Relaxed crystal structures

Rb2Bi2O5 (P4/mmm), relaxed in r2SCAN:
{"group": "P4/mmm", "cell": {"a": 4.32, "c": 8.828}, "sites": [["Rb", "1a", 0, 0, 0], ["Rb", "1b", 0, 0, 0.5], ["Bi", "2h", 0.5, 0.5, 0.2356], ["O", "1c", 0.5, 0.5, 0], ["O", "4i", 0, 0.5, 0.2658]]}

Rb2Bi2O5 (Pbam), relaxed in r2SCAN:
{"group": "Pbam", "cell": {"a": 6.299, "b": 12.395, "c": 4.27}, "sites": [["Rb", "4h", 0.2533, 0.3742, 0.5], ["Bi", "4g", 0.2233, 0.1339, 0], ["O", "2a", 0, 0, 0], ["O", "4g", 0.0094, 0.2586, 0], ["O", "4h", 0.2725, 0.114, 0.5]]}

Sr2Nb2O5 (P4/mmm), relaxed in r2SCAN:
{"group": "P4/mmm", "cell": {"a": 5.734, "c": 3.98}, "sites": [["Sr", "2e", 0, 0.5, 0.5], ["Nb", "1a", 0, 0, 0], ["Nb", "1c", 0.5, 0.5, 0], ["O", "1b", 0, 0, 0.5], ["O", "4j", 0.2478, 0.2478, 0]]}

K2Nb2O5 (P4/mmm), relaxed in r2SCAN:
{"group": "P4/mmm", "cell": {"a": 5.661, "c": 3.972}, "sites": [["K", "2e", 0, 0.5, 0.5], ["Nb", "1a", 0, 0, 0], ["Nb", "1c", 0.5, 0.5, 0], ["O", "1b", 0, 0, 0.5], ["O", "4j", 0.2545, 0.2545, 0]]}

K2Ta2O5 (P4/mmm), relaxed in r2SCAN:
{"group": "P4/mmm", "cell": {"a": 5.641, "c": 3.977}, "sites": [["K", "2e", 0, 0.5, 0.5], ["Ta", "1a", 0, 0, 0], ["Ta", "1c", 0.5, 0.5, 0], ["O", "1b", 0, 0, 0.5], ["O", "4j", 0.2537, 0.2537, 0]]}

Ba2Zr2O5 (P4/mmm), relaxed in r2SCAN:
{"group": "P4/mmm", "cell": {"a": 5.95, "c": 4.186}, "sites": [["Ba", "2e", 0, 0.5, 0.5], ["Zr", "1a", 0, 0, 0], ["Zr", "1c", 0.5, 0.5, 0], ["O", "1b", 0, 0, 0.5], ["O", "4j", 0.2518, 0.2518, 0]]}

K2Ta2O5 (P42/mmc), relaxed in r2SCAN:
{"group": "P4_2/mmc", "cell": {"a": 7.979, "c": 7.968}, "sites": [["K", "8n", 0.2535, 0.2535, 0.25], ["Ta", "2a", 0, 0, 0], ["Ta", "2b", 0.5, 0.5, 0], ["Ta", "2c", 0, 0.5, 0], ["Ta", "2d", 0, 0.5, 0.5], ["O", "2e", 0, 0, 0.25], ["O", "2f", 0.5, 0.5, 0.25], ["O", "4i", 0, 0.5, 0.2531], ["O", "4k", 0.246, 0.5, 0.5], ["O", "4l", 0.2456, 0, 0.5], ["O", "4m", 0.2492, 0.5, 0]]}

Sr2Ti2O5 (P4/mmm), relaxed in PBEsol:
{"group": "P4/mmm", "cell": {"a": 5.541, "c": 3.807}, "sites": [["Sr", "2e", 0, 0.5, 0.5], ["Ti", "1a", 0, 0, 0], ["Ti", "1c", 0.5, 0.5, 0], ["O", "1b", 0, 0, 0.5], ["O", "4j", 0.2552, 0.2552, 0]]}

Na2Ta2O5 (P42/mmc), relaxed in r2SCAN:
{"group": "P4_2/mmc", "cell": {"a": 7.855, "c": 7.884}, "sites": [["Na", "8n", 0.2593, 0.2593, 0.25], ["Ta", "2a", 0, 0, 0], ["Ta", "2b", 0.5, 0.5, 0], ["Ta", "2c", 0, 0.5, 0], ["Ta", "2d", 0, 0.5, 0.5], ["O", "2e", 0, 0, 0.25], ["O", "2f", 0.5, 0.5, 0.25], ["O", "4i", 0, 0.5, 0.253], ["O", "4k", 0.2466, 0.5, 0.5], ["O", "4l", 0.2464, 0, 0.5], ["O", "4m", 0.2495, 0.5, 0]]}

Cs2Bi2O5 (P4/mmm), relaxed in r2SCAN:
{"group": "P4/mmm", "cell": {"a": 4.354, "c": 9.425}, "sites": [["Cs", "1a", 0, 0, 0], ["Cs", "1b", 0, 0, 0.5], ["Bi", "2h", 0.5, 0.5, 0.223], ["O", "1c", 0.5, 0.5, 0], ["O", "4i", 0, 0.5, 0.2552]]}
